Relaxed structures from a DFT study of these cases:
- Ge on In's site with added H near the interface of amorphous Al2O3 on bixbyite In2O3(001)
- Ge on In's site near the interface of amorphous Al2O3 on bixbyite In2O3(001)

They can include metastable forms and reference structures, such as a clean host or a free molecule. Learned potentials proposed many of the starting structures, and made any amorphous part.

A periodic cell (Al44HIn48O138, charge +1), relaxed in r2SCAN:
231
Lattice="10.1571 0 0 0 10.1571 0 0 0 26.5713" pbc="T T T"
O 6.473 4.024 0.142
O 1.97 4.534 0.266
O 3.877 9.489 0.35
In 2.679 7.779 0.923
In 0.082 4.99 1.035
In 0.21 9.839 1.041
In 7.878 2.705 1.096
In 7.59 7.768 1.11
In 5.291 0.594 1.233
In 2.703 2.802 1.231
In 5.33 5.438 1.24
O 9.311 1.25 2.08
O 1.192 6.442 2.132
O 6.308 9.116 2.117
O 4.193 4.055 2.274
O 3.999 6.806 2.326
O 1.714 9.174 2.399
O 8.754 4.151 2.458
O 6.784 6.354 2.503
O 9.064 8.668 2.454
O 3.665 1.349 2.552
O 6.504 1.756 2.624
O 1.392 3.634 2.705
In 7.824 0.131 3.301
In 2.65 5.262 3.303
In 9.959 2.682 3.646
In 0.475 7.774 3.624
In 5.513 7.793 3.629
In 4.92 2.673 3.765
In 2.656 0.147 3.967
In 7.808 5.25 4.013
O 1.314 1.685 4.8
O 6.447 3.71 4.805
O 9.106 6.826 4.791
O 3.999 8.727 4.755
O 6.779 9.22 4.847
O 8.728 1.28 4.857
O 1.729 6.352 4.875
O 3.673 4.148 4.991
O 9.191 4.039 5.248
O 6.329 6.488 5.198
O 1.242 9.11 5.201
O 4.074 1.349 5.293
In 0.132 0.492 6.206
In 2.598 2.709 6.151
In 7.763 2.7 6.202
In 5.264 4.976 6.165
In 0.134 5.597 6.203
In 2.664 7.774 6.194
In 7.754 7.805 6.189
In 5.213 9.969 6.205
O 6.337 1.367 7.184
O 1.255 4.069 7.2
O 4.071 6.356 7.216
O 9.175 9.122 7.175
O 6.694 4.142 7.545
O 8.7 6.356 7.54
O 3.627 9.171 7.541
O 1.709 1.296 7.574
O 9.093 1.737 7.628
O 1.3 6.854 7.625
O 6.393 8.748 7.616
O 3.84 3.49 7.92
In 7.753 0.148 8.404
In 2.579 5.332 8.47
H 3.435 2.902 8.596
In 0.467 2.7 8.765
In 5.701 2.669 8.822
In 4.856 7.791 8.762
In 9.921 7.789 8.773
In 2.65 0.14 9.101
In 7.752 5.263 9.095
O 6.399 6.824 9.843
O 4.003 1.757 9.887
O 9.091 3.667 9.858
O 1.316 8.749 9.892
O 8.713 9.206 9.94
O 6.816 1.249 9.972
O 1.695 4.118 9.978
O 3.612 6.406 9.968
O 1.244 1.359 10.348
O 6.382 4.065 10.316
O 9.18 6.432 10.327
O 4.077 9.17 10.315
In 7.797 2.713 11.318
In 0.123 4.882 11.317
In 5.237 5.607 11.297
In 2.674 7.837 11.327
In 7.715 7.793 11.302
In 0.11 9.995 11.323
In 5.176 0.53 11.352
In 2.659 2.666 11.379
O 4.123 4.032 12.158
O 6.272 9.132 12.242
O 1.223 6.434 12.337
O 9.175 1.372 12.388
O 6.405 1.819 12.636
O 8.748 4.125 12.649
O 6.793 6.359 12.609
O 4.023 6.875 12.686
O 9.088 8.767 12.65
O 1.674 9.199 12.67
O 3.618 1.297 12.835
O 1.338 3.65 12.751
In 2.719 5.274 13.386
In 7.661 0.131 13.453
In 0.394 7.736 13.82
In 4.916 2.738 13.878
In 9.985 2.73 13.947
In 5.505 7.741 13.953
In 7.861 5.313 14.169
In 2.556 0.062 14.305
O 3.792 4.236 14.806
O 8.907 6.988 14.879
O 6.973 8.956 14.897
O 4.155 9.038 15.005
O 1.061 1.415 15.088
O 6.709 3.57 15.092
O 8.677 1.131 15.206
O 5.805 1.23 15.198
O 2.13 6.297 15.239
O 9.332 4.173 15.345
O 6.087 6.137 15.258
O 1.101 8.91 15.45
Al 7.247 2.002 15.797
Al 8.002 8.08 15.967
Al 4.78 0.132 16.096
Al 10.136 0.179 16.108
O 3.345 1.167 16.255
Al 6.035 4.74 16.278
Al 3.053 4.929 16.286
O 1.595 3.874 16.417
Al 1.919 2.096 16.736
Al 0.051 4.778 16.736
Al 1.679 7.308 16.674
O 9.136 9.069 16.937
O 4.627 4.09 17.116
O 0.117 6.512 17.203
O 7.472 4.872 17.4
O 7.063 7.596 17.364
O 0.633 1.084 17.539
O 7.301 2.062 17.559
O 2.861 6.127 17.634
O 5.581 9.894 17.587
O 1.469 8.511 18.025
O 9.769 3.939 18.329
Al 8.007 3.465 18.428
Al 7.595 6.316 18.413
Al 9.872 8.135 18.372
O 2.455 2.782 18.47
Al 4.175 3.204 18.565
Al 5.86 8.296 18.584
Al 6.515 0.813 18.72
O 4.147 8.002 18.983
Al 0.761 0.707 19.28
O 5.016 1.816 19.379
Al 1.101 3.589 19.367
Al 3.387 6.236 19.392
O 6.209 6.594 19.405
Al 2.601 8.72 19.357
O 8.907 6.951 19.456
O 6.823 9.407 19.605
O 9.748 9.535 19.618
O 6.934 3.915 19.726
O 4.292 4.573 19.657
O 2.464 0.273 19.767
O 7.724 1.452 20.035
O 0.309 2.193 20.179
O 1.891 4.861 20.291
O 2.111 7.319 20.294
Al 5.947 5.316 20.603
Al 8.242 9.838 20.662
Al 3.939 1.02 20.772
Al 6.496 2.57 20.917
O 4.296 6.271 21.218
Al 8.572 6.787 21.259
Al 3.688 4.252 21.423
O 3.107 2.483 21.515
Al 9.273 2.274 21.57
Al 1.666 6.172 21.639
O 5.544 1.227 21.733
O 7.312 5.682 21.744
O 5.451 3.948 21.792
O 7.905 8.376 21.8
O 3.747 9.503 21.776
O 9.174 0.543 22.02
O 10.058 6.122 22.008
O 7.766 2.953 22.108
Al 3.997 7.728 22.194
O 0.159 3.393 22.517
O 2.516 4.682 22.729
Al 1.841 2.862 22.822
O 1.5 0.98 22.947
O 2.405 7.359 22.86
Al 6.94 4.243 23.081
Al 2.943 0.005 23.203
Al 6.948 8.303 23.336
Al 0.013 0.084 23.395
Al 9.959 4.96 23.403
Al 5.738 1.196 23.476
O 5.224 7.746 23.493
O 0.119 8.578 23.949
O 6.905 10.029 23.977
O 4.117 0.932 24.129
O 6.173 2.736 24.169
O 8.435 4.677 24.172
O 6.123 5.394 24.173
O 7.953 7.386 24.433
Al 1.762 7.715 24.531
O 1.68 3.148 24.61
O 0.855 5.881 24.571
O 2.5 9.363 24.66
O 9.502 1.06 24.783
Al 4.838 6.38 24.883
Al 2.338 4.872 25.134
Al 7.496 5.808 25.247
O 4.121 4.607 25.335
Al 7.931 0.362 25.365
O 3.142 6.831 25.446
Al 9.457 7.779 25.381
Al 0.478 2.256 25.567
Al 5.276 3.284 25.572
Al 3.234 0.485 25.747
O 6.028 6.749 26.288
O 0.878 8.083 26.325
O 8.615 9.155 26.298
O 4.225 2.026 26.44
O 1.599 1.18 26.536
O 6.954 1.177 26.518
O 8.795 6.348 26.535
O 9.603 3.235 26.552

A periodic cell (Al44HIn48O138, charge +1), relaxed in r2SCAN:
231
Lattice="10.1571 0 0 0 10.1571 0 0 0 26.5713" pbc="T T T"
O 6.554 4.007 0.148
O 1.973 4.538 0.212
O 3.876 9.429 0.336
In 2.659 7.727 0.903
In 0.096 4.965 0.996
In 7.889 2.674 1.129
In 7.588 7.724 1.117
In 0.21 9.798 1.057
In 5.276 0.55 1.243
In 2.716 2.806 1.191
In 5.291 5.392 1.171
O 9.312 1.216 2.095
O 1.184 6.412 2.127
O 6.31 9.084 2.119
O 4.199 4.022 2.272
O 3.989 6.771 2.297
O 1.717 9.13 2.403
O 3.659 1.326 2.542
O 8.778 4.135 2.463
O 6.756 6.306 2.485
O 9.062 8.632 2.458
O 6.502 1.72 2.632
O 1.405 3.606 2.68
In 7.825 0.102 3.308
In 2.65 5.235 3.292
In 9.972 2.669 3.643
In 0.479 7.744 3.625
In 5.503 7.752 3.612
In 4.918 2.65 3.759
In 2.656 0.127 3.957
In 7.806 5.23 3.998
O 4.003 8.703 4.746
O 1.32 1.671 4.801
O 6.448 3.69 4.803
O 9.106 6.805 4.792
O 6.778 9.196 4.846
O 8.733 1.262 4.86
O 1.735 6.331 4.872
O 3.675 4.132 4.989
O 9.196 4.024 5.248
O 6.333 6.47 5.192
O 1.245 9.095 5.201
O 4.074 1.33 5.29
In 2.604 2.695 6.15
In 0.137 0.48 6.204
In 7.769 2.687 6.197
In 5.268 4.96 6.158
In 0.136 5.582 6.201
In 2.67 7.76 6.188
In 7.756 7.79 6.184
In 5.219 9.953 6.195
O 6.339 1.357 7.184
O 1.263 4.061 7.204
O 4.08 6.346 7.216
O 9.177 9.114 7.174
O 6.702 4.137 7.546
O 8.708 6.351 7.543
O 3.633 9.162 7.538
O 1.714 1.29 7.575
O 9.099 1.73 7.632
O 1.306 6.845 7.625
O 6.4 8.738 7.615
O 3.848 3.485 7.92
In 7.757 0.142 8.4
In 2.589 5.328 8.47
H 3.445 2.897 8.596
In 0.472 2.699 8.764
In 5.713 2.669 8.819
In 4.862 7.787 8.759
In 9.93 7.788 8.77
In 2.661 0.14 9.097
In 7.757 5.265 9.095
O 6.408 6.83 9.85
O 4.012 1.763 9.893
O 9.104 3.675 9.864
O 1.324 8.752 9.89
O 8.722 9.209 9.941
O 6.829 1.254 9.971
O 1.703 4.123 9.984
O 3.62 6.408 9.973
O 1.256 1.365 10.349
O 6.39 4.071 10.32
O 9.189 6.437 10.331
O 4.088 9.176 10.314
In 5.187 0.54 11.346
In 7.814 2.725 11.317
In 0.137 4.894 11.321
In 5.251 5.62 11.303
In 2.684 7.846 11.325
In 7.727 7.8 11.305
In 0.119 10.002 11.319
In 2.665 2.678 11.379
O 4.129 4.05 12.167
O 6.283 9.146 12.24
O 1.236 6.448 12.343
O 9.193 1.387 12.389
O 6.417 1.834 12.624
O 6.808 6.372 12.622
O 8.766 4.139 12.666
O 4.034 6.894 12.693
O 9.101 8.776 12.655
O 1.688 9.217 12.668
O 3.627 1.324 12.842
O 1.359 3.668 12.767
In 7.677 0.152 13.44
In 2.73 5.294 13.401
In 0.415 7.755 13.827
In 4.935 2.778 13.857
In 9.995 2.758 13.96
In 5.509 7.766 13.956
In 7.887 5.337 14.187
In 2.55 0.101 14.301
O 3.862 4.309 14.826
O 8.934 7.007 14.904
O 6.982 8.984 14.883
O 4.159 9.091 15.009
O 1.075 1.461 15.114
O 6.733 3.603 15.079
O 8.688 1.155 15.201
O 5.812 1.285 15.177
O 2.128 6.331 15.243
O 6.111 6.173 15.276
O 9.37 4.199 15.382
O 1.11 8.955 15.442
Al 7.263 2.034 15.792
Al 8.007 8.11 15.951
Al 4.776 0.207 16.076
Al 10.146 0.213 16.117
O 3.348 1.223 16.301
Al 6.027 4.75 16.265
Al 3.102 4.985 16.303
O 1.645 3.933 16.456
Al 1.729 7.359 16.678
Al 1.918 2.146 16.78
Al 0.088 4.81 16.777
O 9.135 9.094 16.928
O 4.643 4.106 17.156
O 0.187 6.542 17.252
O 7.054 7.642 17.349
O 7.483 4.894 17.383
O 5.65 9.99 17.524
O 0.616 1.129 17.559
O 7.334 2.111 17.552
O 3.038 6.256 17.598
O 1.451 8.587 17.992
Al 9.855 8.144 18.348
Al 8.029 3.509 18.436
O 9.8 3.991 18.391
Al 7.482 6.327 18.395
O 2.427 2.832 18.534
Al 5.878 8.432 18.483
Al 4.154 3.239 18.608
Al 6.533 0.878 18.71
O 4.191 8.225 18.946
O 5.966 6.519 19.241
Al 0.734 0.728 19.298
Al 3.788 6.425 19.309
Al 2.587 8.775 19.305
O 5.006 1.834 19.382
O 8.79 6.979 19.43
Al 1.102 3.603 19.493
O 6.836 9.437 19.571
O 9.74 9.53 19.631
O 6.91 3.94 19.708
O 4.21 4.599 19.714
O 2.432 0.297 19.785
O 7.707 1.473 20.024
O 2.191 7.267 20.115
O 0.278 2.193 20.223
O 1.828 4.735 20.647
Al 5.907 5.301 20.607
Al 8.224 9.881 20.662
Al 3.942 1.023 20.778
Al 6.507 2.583 20.919
O 4.383 6.363 21.199
Al 8.509 6.839 21.24
O 3.101 2.443 21.537
Al 3.633 4.235 21.507
Al 1.558 6.33 21.454
O 5.562 1.225 21.735
Al 9.328 2.302 21.661
O 7.263 5.733 21.695
O 5.449 3.943 21.786
O 7.86 8.419 21.795
O 3.741 9.496 21.773
O 9.153 0.561 22.041
O 10.005 6.183 21.956
O 7.796 3.002 22.087
Al 4.008 7.738 22.221
O 0.233 3.407 22.599
O 2.364 7.313 22.753
Al 1.917 2.815 22.939
O 1.48 0.948 22.954
Al 6.914 4.242 23.079
O 2.828 4.474 23.095
Al 2.931 10.153 23.193
Al 6.929 8.32 23.349
Al 10.155 0.057 23.404
Al 9.952 4.994 23.373
Al 5.719 1.191 23.482
O 5.213 7.767 23.528
O 0.114 8.546 23.929
O 6.889 10.033 23.994
O 4.096 0.92 24.126
O 8.421 4.702 24.128
O 6.166 2.735 24.165
O 6.102 5.397 24.156
O 7.948 7.387 24.417
O 0.885 5.847 24.506
Al 1.751 7.645 24.479
O 2.514 9.296 24.621
O 1.72 3.01 24.714
O 9.488 1.021 24.795
Al 4.857 6.387 24.904
Al 2.432 4.789 25.038
Al 7.491 5.805 25.237
Al 7.916 0.343 25.386
O 3.148 6.783 25.354
Al 9.45 7.772 25.379
Al 0.469 2.184 25.611
Al 5.335 3.232 25.632
O 4.224 4.615 25.59
Al 3.22 0.428 25.744
O 6.059 6.754 26.282
O 0.881 8.043 26.302
O 8.61 9.135 26.309
O 4.236 1.971 26.444
O 6.933 1.172 26.522
O 8.805 6.33 26.51
O 1.587 1.093 26.567
O 9.598 3.19 26.564

A periodic cell (Al44HIn48O138, charge -1), relaxed in r2SCAN:
231
Lattice="10.1571 0 0 0 10.1571 0 0 0 26.5713" pbc="T T T"
O 6.501 4.036 0.096
O 1.944 4.502 0.239
O 3.876 9.455 0.33
In 2.668 7.755 0.944
In 7.866 2.684 1.115
In 0.08 4.942 1.083
In 0.203 9.818 1.071
In 5.279 0.558 1.244
In 2.695 2.779 1.222
In 7.603 7.745 1.151
In 5.352 5.43 1.255
O 9.302 1.231 2.083
O 1.189 6.433 2.127
O 6.304 9.087 2.13
O 4.202 4.014 2.176
O 4.005 6.785 2.318
O 1.717 9.151 2.398
O 3.646 1.324 2.516
O 8.726 4.127 2.477
O 6.794 6.329 2.523
O 9.073 8.65 2.469
O 6.496 1.732 2.607
O 1.347 3.63 2.655
In 7.819 0.116 3.334
In 2.647 5.244 3.295
In 4.912 2.675 3.742
In 9.959 2.672 3.688
In 0.479 7.748 3.667
In 5.519 7.751 3.683
In 2.669 0.123 3.983
In 7.802 5.222 4.077
O 1.334 1.677 4.796
O 6.451 3.667 4.81
O 3.649 4.137 4.82
O 9.106 6.806 4.813
O 3.996 8.695 4.76
O 8.73 1.273 4.866
O 1.727 6.348 4.873
O 6.786 9.183 4.853
O 4.096 1.302 5.215
O 6.326 6.429 5.231
O 1.248 9.1 5.207
O 9.216 4.028 5.272
In 0.142 0.485 6.23
In 2.657 2.683 6.158
In 5.216 4.879 6.212
In 2.673 7.751 6.242
In 7.75 7.774 6.232
In 5.226 9.987 6.222
In 7.759 2.7 6.263
In 0.183 5.578 6.26
O 6.324 1.38 7.199
O 1.308 4.045 7.216
O 4.121 6.419 7.198
O 9.172 9.12 7.181
O 4.051 3.538 7.452
O 3.634 9.217 7.536
O 1.705 1.267 7.563
O 9.118 1.732 7.641
O 6.801 4.153 7.577
O 8.744 6.364 7.561
O 6.401 8.759 7.622
O 1.358 6.8 7.666
In 7.727 0.194 8.415
In 2.827 5.162 8.494
In 0.522 2.712 8.758
In 4.844 7.826 8.762
In 9.97 7.793 8.765
In 5.521 2.842 8.857
In 2.682 0.192 9.108
In 7.805 5.25 9.114
H 4.381 4.414 9.585
O 6.401 6.83 9.815
O 6.781 1.325 9.95
O 4.004 1.746 9.94
O 9.171 3.666 9.872
O 1.308 8.81 9.893
O 8.698 9.225 9.935
O 1.716 4.141 10.009
O 3.538 6.568 9.963
O 9.206 6.46 10.343
O 4.091 9.213 10.331
O 1.252 1.388 10.365
O 6.551 4.088 10.417
In 5.186 5.567 11.169
In 5.211 0.562 11.326
In 2.698 2.71 11.347
In 7.848 2.698 11.302
In 0.163 4.9 11.305
In 7.7 7.787 11.27
In 2.669 7.89 11.33
In 0.102 10.016 11.292
O 4.161 4.031 12.225
O 6.278 9.14 12.237
O 9.203 1.373 12.411
O 1.229 6.448 12.372
O 6.769 6.361 12.591
O 9.077 8.773 12.639
O 6.449 1.81 12.663
O 8.804 4.13 12.667
O 4.018 6.882 12.678
O 1.652 9.223 12.684
O 1.391 3.664 12.783
O 3.631 1.313 12.866
In 7.671 0.127 13.439
In 2.754 5.292 13.395
In 0.376 7.755 13.799
In 4.934 2.752 13.86
In 10.016 2.753 13.934
In 5.514 7.74 13.9
In 7.861 5.322 14.127
In 2.568 0.076 14.288
O 3.854 4.286 14.848
O 8.909 6.986 14.886
O 6.96 8.967 14.898
O 4.153 9.037 15.007
O 1.066 1.415 15.103
O 6.722 3.576 15.088
O 8.68 1.117 15.222
O 5.792 1.254 15.232
O 6.123 6.169 15.269
O 2.13 6.285 15.268
O 9.331 4.165 15.364
O 1.1 8.9 15.46
Al 7.255 2.005 15.79
Al 7.977 8.069 15.954
Al 4.778 0.129 16.095
Al 10.125 0.173 16.101
Al 6.012 4.744 16.242
O 3.342 1.154 16.301
Al 3.054 4.942 16.299
O 1.605 3.871 16.44
Al 1.912 2.084 16.737
Al 0.057 4.782 16.732
Al 1.671 7.327 16.66
O 9.125 9.056 16.934
O 4.638 4.093 17.145
O 0.119 6.512 17.219
O 7.449 4.874 17.396
O 7.055 7.607 17.377
O 0.618 1.076 17.544
O 7.307 2.054 17.564
O 5.574 9.889 17.595
O 2.865 6.136 17.653
O 1.458 8.512 18.035
O 9.76 3.941 18.332
Al 7.993 3.477 18.407
Al 7.572 6.313 18.406
Al 9.859 8.118 18.36
O 2.446 2.765 18.488
Al 4.166 3.19 18.564
Al 5.848 8.297 18.583
Al 6.517 0.805 18.717
O 4.14 8.009 19.004
Al 0.747 0.689 19.275
O 5.014 1.807 19.391
Al 1.086 3.574 19.366
Al 3.396 6.236 19.397
O 6.185 6.578 19.402
Al 2.586 8.709 19.367
O 8.885 6.938 19.456
O 6.811 9.396 19.613
O 9.735 9.516 19.621
O 6.925 3.894 19.724
O 4.275 4.556 19.666
O 2.448 0.261 19.778
O 7.718 1.43 20.05
O 0.293 2.174 20.174
O 1.87 4.836 20.303
O 2.101 7.298 20.295
Al 5.934 5.294 20.599
Al 8.23 9.817 20.668
Al 3.929 1.003 20.775
Al 6.479 2.55 20.914
O 4.287 6.259 21.219
Al 8.557 6.767 21.256
Al 3.669 4.231 21.422
O 3.095 2.462 21.52
Al 9.25 2.251 21.558
Al 1.651 6.151 21.64
O 5.533 1.205 21.737
O 7.299 5.661 21.736
O 5.435 3.929 21.789
O 7.891 8.354 21.805
O 3.732 9.482 21.773
O 9.16 0.523 22.024
O 10.041 6.102 22.002
O 7.748 2.935 22.106
Al 3.984 7.711 22.201
O 0.14 3.375 22.502
O 2.502 4.663 22.728
Al 1.819 2.84 22.816
O 1.483 0.957 22.936
O 2.388 7.343 22.858
Al 6.925 4.221 23.085
Al 2.926 10.142 23.198
Al 6.94 8.274 23.35
Al 10.155 0.064 23.403
Al 9.94 4.939 23.402
Al 5.73 1.171 23.481
O 5.213 7.732 23.493
O 0.098 8.557 23.95
O 6.9 10.005 23.982
O 4.106 0.903 24.117
O 6.157 2.719 24.161
O 8.419 4.651 24.171
O 6.114 5.383 24.161
O 7.943 7.35 24.439
Al 1.745 7.694 24.54
O 1.654 3.124 24.595
O 0.841 5.861 24.554
O 2.484 9.343 24.652
O 9.489 1.042 24.782
Al 4.824 6.347 24.89
Al 2.325 4.852 25.123
O 4.107 4.574 25.303
Al 7.474 5.766 25.277
Al 7.924 0.339 25.378
O 3.128 6.8 25.433
Al 9.441 7.751 25.395
Al 0.465 2.238 25.576
Al 5.27 3.264 25.576
Al 3.228 0.463 25.746
O 6.014 6.728 26.283
O 0.873 8.057 26.315
O 8.606 9.133 26.306
O 4.222 1.997 26.418
O 1.591 1.155 26.522
O 6.937 1.168 26.508
O 8.785 6.324 26.546
O 9.582 3.213 26.551

A periodic cell (Al44HIn48O138, charge -1), relaxed in r2SCAN:
231
Lattice="10.1571 0 0 0 10.1571 0 0 0 26.5713" pbc="T T T"
O 6.498 4.046 0.106
O 1.96 4.509 0.245
O 3.888 9.468 0.327
In 2.678 7.769 0.952
In 7.88 2.695 1.114
In 0.092 4.956 1.08
In 7.605 7.761 1.145
In 0.211 9.831 1.064
In 5.293 0.572 1.243
In 2.716 2.789 1.225
In 5.357 5.444 1.265
O 9.313 1.241 2.067
O 1.206 6.438 2.127
O 6.311 9.101 2.126
O 4.211 4.031 2.21
O 4.01 6.793 2.331
O 1.724 9.167 2.388
O 3.665 1.335 2.517
O 8.745 4.138 2.466
O 6.798 6.35 2.519
O 9.076 8.661 2.459
O 6.513 1.742 2.606
O 1.372 3.639 2.654
In 7.819 0.12 3.345
In 2.667 5.236 3.317
In 0.474 7.754 3.649
In 10.002 2.66 3.67
In 5.523 7.782 3.695
In 4.93 2.675 3.757
In 2.678 0.143 3.983
In 7.796 5.231 4.054
O 8.791 1.264 4.837
O 1.378 1.696 4.814
O 6.464 3.684 4.799
O 9.1 6.811 4.801
O 3.99 8.722 4.753
O 3.666 4.123 4.893
O 1.709 6.326 4.864
O 6.771 9.199 4.864
O 4.113 1.329 5.23
O 9.233 4.032 5.227
O 6.319 6.433 5.23
O 1.243 9.093 5.179
In 0.175 0.482 6.222
In 2.714 2.673 6.247
In 7.837 2.709 6.213
In 5.234 4.878 6.242
In 0.145 5.571 6.239
In 2.661 7.718 6.189
In 7.736 7.787 6.217
In 5.164 10.011 6.323
O 6.52 1.331 7.069
O 1.269 4.028 7.203
O 4.101 6.392 7.183
O 9.197 9.1 7.165
O 6.792 4.084 7.545
O 3.561 9.04 7.536
O 1.703 1.266 7.565
O 9.164 1.729 7.638
O 8.71 6.35 7.551
O 1.32 6.778 7.645
O 6.397 8.746 7.641
O 4.014 3.681 7.671
H 4.342 1.075 7.923
In 7.787 0.165 8.383
In 2.682 5.227 8.439
In 5.509 2.567 8.706
In 4.85 7.76 8.74
In 0.514 2.694 8.775
In 9.969 7.781 8.761
In 2.818 0.247 9.051
In 7.743 5.216 9.078
O 6.41 6.809 9.834
O 6.789 1.251 9.93
O 9.111 3.66 9.87
O 1.353 8.784 9.868
O 8.732 9.208 9.927
O 1.703 4.139 10.006
O 3.628 6.374 9.972
O 4.027 1.819 10.143
O 6.338 4.032 10.274
O 9.183 6.433 10.323
O 4.119 9.166 10.31
O 1.276 1.373 10.351
In 7.76 2.707 11.252
In 0.126 4.889 11.299
In 5.249 5.586 11.266
In 2.688 7.849 11.274
In 7.722 7.793 11.257
In 0.144 10.002 11.271
In 5.196 0.54 11.364
In 2.645 2.699 11.419
O 4.137 4.064 12.222
O 6.29 9.133 12.244
O 1.232 6.442 12.335
O 9.189 1.373 12.366
O 8.738 4.115 12.638
O 6.798 6.371 12.602
O 9.099 8.772 12.623
O 6.437 1.817 12.664
O 4.027 6.907 12.679
O 1.683 9.198 12.672
O 1.344 3.682 12.796
O 3.61 1.32 12.938
In 7.697 0.13 13.417
In 2.743 5.31 13.388
In 0.395 7.753 13.783
In 9.971 2.732 13.916
In 4.921 2.758 13.872
In 5.517 7.764 13.921
In 7.87 5.323 14.141
In 2.557 0.059 14.304
O 3.842 4.301 14.839
O 8.919 6.997 14.876
O 6.981 8.983 14.89
O 4.152 9.03 15.034
O 1.053 1.421 15.1
O 6.713 3.581 15.091
O 8.673 1.134 15.207
O 5.776 1.258 15.238
O 9.333 4.176 15.342
O 6.121 6.173 15.261
O 2.113 6.298 15.253
O 1.093 8.907 15.457
Al 7.24 2.005 15.788
Al 7.992 8.081 15.95
Al 4.765 0.138 16.109
Al 10.124 0.187 16.1
Al 6.01 4.754 16.245
O 3.328 1.154 16.314
Al 3.046 4.95 16.292
O 1.598 3.881 16.432
Al 1.902 2.095 16.733
Al 0.052 4.791 16.719
Al 1.662 7.336 16.656
O 9.127 9.072 16.935
O 4.631 4.102 17.138
O 0.109 6.522 17.211
O 7.452 4.883 17.39
O 7.062 7.614 17.367
O 0.612 1.089 17.544
O 7.307 2.059 17.56
O 2.852 6.144 17.641
O 5.575 9.894 17.598
O 1.459 8.52 18.031
O 9.757 3.949 18.319
Al 7.993 3.482 18.402
Al 7.585 6.323 18.4
Al 9.86 8.136 18.363
O 2.442 2.779 18.481
Al 4.164 3.198 18.56
Al 5.851 8.299 18.582
Al 6.518 0.811 18.718
O 4.141 8.005 18.994
Al 0.752 0.706 19.275
O 5.013 1.815 19.384
Al 1.085 3.593 19.354
Al 3.364 6.229 19.395
O 6.199 6.589 19.398
Al 2.594 8.721 19.359
O 8.894 6.952 19.454
O 6.817 9.402 19.61
O 9.739 9.533 19.62
O 6.928 3.905 19.719
O 4.278 4.564 19.661
O 2.454 0.273 19.771
O 7.718 1.44 20.046
O 0.297 2.194 20.17
O 1.869 4.876 20.265
O 2.102 7.324 20.301
Al 5.94 5.309 20.592
Al 8.234 9.83 20.667
Al 3.935 1.015 20.772
Al 6.488 2.563 20.912
O 4.29 6.266 21.216
Al 8.564 6.781 21.256
Al 3.688 4.245 21.422
O 3.104 2.479 21.512
Al 9.26 2.266 21.559
Al 1.657 6.167 21.64
O 5.539 1.221 21.734
O 7.306 5.674 21.731
O 5.447 3.943 21.786
O 7.899 8.368 21.803
O 3.74 9.496 21.769
O 9.169 0.537 22.021
O 10.048 6.115 22.003
O 7.758 2.949 22.102
Al 3.99 7.722 22.196
O 0.148 3.389 22.5
O 2.499 4.679 22.699
Al 1.828 2.856 22.81
O 1.494 0.971 22.931
O 2.397 7.355 22.86
Al 6.936 4.237 23.082
Al 2.936 10.154 23.197
Al 6.946 8.291 23.348
Al 0.009 0.077 23.399
Al 9.951 4.952 23.403
Al 5.738 1.187 23.479
O 5.221 7.746 23.488
O 0.107 8.571 23.946
O 6.91 10.022 23.977
O 4.115 0.918 24.114
O 6.167 2.735 24.157
O 8.428 4.667 24.168
O 6.124 5.398 24.159
O 7.95 7.367 24.435
Al 1.756 7.708 24.543
O 1.666 3.144 24.588
O 0.855 5.87 24.553
O 2.494 9.357 24.651
O 9.501 1.059 24.777
Al 4.832 6.359 24.889
Al 2.333 4.868 25.134
O 4.115 4.586 25.29
Al 7.484 5.785 25.273
Al 7.934 0.357 25.373
O 3.137 6.811 25.437
Al 9.448 7.768 25.392
Al 0.48 2.254 25.573
Al 5.28 3.278 25.574
Al 3.238 0.476 25.745
O 6.02 6.738 26.282
O 0.882 8.069 26.311
O 8.614 9.149 26.299
O 4.233 2.012 26.417
O 1.605 1.172 26.516
O 6.945 1.187 26.5
O 9.593 3.232 26.541
O 8.793 6.341 26.541
